Relaxed structures from a DFT study of gaseous Cu(CO); name: carbonylcopper

They can include metastable forms and fragments. An ion may have rearranged or come apart. Learned potentials proposed many of the starting structures.

The neutral form of Cu(CO) (1 C, 1 Cu and 1 O atoms, doublet), relaxed in ωB97X-D3(BJ):
3
pbc="F F F"
Cu 1.365 -0.431 -0.796
C -0.414 0.002 -0.053
O -0.951 0.43 0.85

The cation of Cu(CO) (1 C, 1 Cu and 1 O atoms, charge +1, singlet), relaxed in ωB97X-D3(BJ):
3
pbc="F F F"
Cu 1.113 -0.589 -1.074
C -0.182 0.097 0.176
O -0.931 0.493 0.898

The anion of Cu(CO) (1 C, 1 Cu and 1 O atoms, charge -1, singlet), relaxed in ωB97X-D3(BJ):
3
pbc="F F F"
Cu -2.411 -0.726 -0.462
C 0.858 0.758 0.435
O 1.553 -0.032 0.027
